Relaxed crystal structures

Y6RhSe5 (C2/m), relaxed in r2SCAN:
{"group": "C2/m", "cell": {"a": 7.119, "b": 12.319, "c": 7.084, "beta": 109.66}, "sites": [["Y", "4i", 0.2343, 0, 0.7595], ["Y", "8j", 0.2341, 0.1569, 0.2348], ["Rh", "2a", 0, 0, 0], ["Se", "2d", 0, 0.5, 0.5], ["Se", "4g", 0, 0.3346, 0], ["Se", "4h", 0, 0.1759, 0.5]]}

YRh2 (P63/mmc), relaxed in r2SCAN:
{"group": "P6_3/mmc", "cell": {"a": 5.299, "c": 8.684}, "sites": [["Y", "4f", "1/3", "2/3", 0.0669], ["Rh", "2a", 0, 0, 0], ["Rh", "6h", 0.8315, 0.663, 0.25]]}

Y5Rh4 (Pnma), relaxed in r2SCAN:
{"group": "Pnma", "cell": {"a": 7.323, "b": 14.452, "c": 7.48}, "sites": [["Y", "4c", 0.3207, 0.25, 0.0114], ["Y", "8d", 0.0058, 0.0925, 0.1795], ["Y", "8d", 0.338, 0.878, 0.1687], ["Rh", "4c", 0.1911, 0.25, 0.3537], ["Rh", "4c", 0.9547, 0.25, 0.9], ["Rh", "8d", 0.1785, 0.9603, 0.4684]]}

Y3Rh4 (R-3), relaxed in r2SCAN:
{"group": "R-3", "cell": {"a": 12.566, "c": 5.789}, "sites": [["Y", "18f", 0.0399, 0.2177, 0.2103], ["Rh", "18f", 0.2504, 0.2027, 0.3112], ["Rh", "3b", 0, 0, 0.5], ["Rh", "3a", 0, 0, 0]]}

Y2RhSe (R-3m), relaxed in r2SCAN:
{"group": "R-3m", "cell": {"a": 3.962, "c": 21.022}, "sites": [["Y", "6c", 0, 0, 0.2577], ["Rh", "3a", 0, 0, 0], ["Se", "3b", 0, 0, 0.5]]}

YRh2 (P63/mmc), relaxed in r2SCAN:
{"group": "P6_3/mmc", "cell": {"a": 5.296, "c": 17.371}, "sites": [["Y", "4e", 0, 0, 0.0915], ["Y", "4f", "1/3", "2/3", 0.8442], ["Rh", "4f", "1/3", "2/3", 0.1257], ["Rh", "6g", 0.5, 0, 0], ["Rh", "6h", 0.1643, 0.3286, 0.25]]}

Y4Rh3 (I-43d), relaxed in r2SCAN:
{"group": "I-43d", "cell": {"a": 8.569}, "sites": [["Y", "16c", 0.0607, 0.0607, 0.0607], ["Rh", "12a", 0.375, 0, 0.25]]}

Y4Rh3 (I-43d), relaxed in revTPSS:
{"group": "I-43d", "cell": {"a": 8.517}, "sites": [["Y", "16c", 0.0625, 0.0625, 0.0625], ["Rh", "12a", 0.375, 0, 0.25]]}

Y4RhSe3 (Cmmm), relaxed in r2SCAN:
{"group": "Cmmm", "cell": {"a": 8.297, "b": 11.656, "c": 4.019}, "sites": [["Y", "4h", 0.2262, 0, 0.5], ["Y", "4i", 0, 0.2402, 0], ["Rh", "2a", 0, 0, 0], ["Se", "2b", 0.5, 0, 0], ["Se", "4f", 0.25, 0.25, 0.5]]}

Y8RhSe7 (Cmmm), relaxed in r2SCAN:
{"group": "Cmmm", "cell": {"a": 16.509, "b": 11.592, "c": 4.029}, "sites": [["Y", "4h", 0.1109, 0, 0.5], ["Y", "4h", 0.3734, 0, 0.5], ["Y", "4i", 0, 0.2425, 0], ["Y", "4e", 0.25, 0.25, 0], ["Rh", "2a", 0, 0, 0], ["Se", "2b", 0.5, 0, 0], ["Se", "4g", 0.2475, 0, 0], ["Se", "8q", 0.1267, 0.2536, 0.5]]}

Y4RhSe3 (I4/mmm), relaxed in r2SCAN:
{"group": "I4/mmm", "cell": {"a": 5.825, "c": 11.471}, "sites": [["Y", "4c", 0, 0.5, 0], ["Y", "4e", 0, 0, 0.2286], ["Rh", "2a", 0, 0, 0], ["Se", "2b", 0, 0, 0.5], ["Se", "4d", 0, 0.5, 0.25]]}

Y4RhSe3 (I-43m), relaxed in r2SCAN:
{"group": "I-43m", "cell": {"a": 11.59}, "sites": [["Y", "8c", 0.8695, 0.8695, 0.8695], ["Y", "24g", 0.1171, 0.1171, 0.3456], ["Rh", "8c", 0.1085, 0.1085, 0.1085], ["Se", "24g", 0.1319, 0.1319, 0.6091]]}

Y4RhSe3 (Cmcm), relaxed in r2SCAN:
{"group": "Cmcm", "cell": {"a": 8.261, "b": 13.749, "c": 7}, "sites": [["Y", "8e", 0.2369, 0, 0], ["Y", "8f", 0, 0.2295, 0.0066], ["Rh", "4c", 0, 0.065, 0.25], ["Se", "4c", 0, 0.5886, 0.25], ["Se", "8g", 0.2326, 0.3265, 0.25]]}
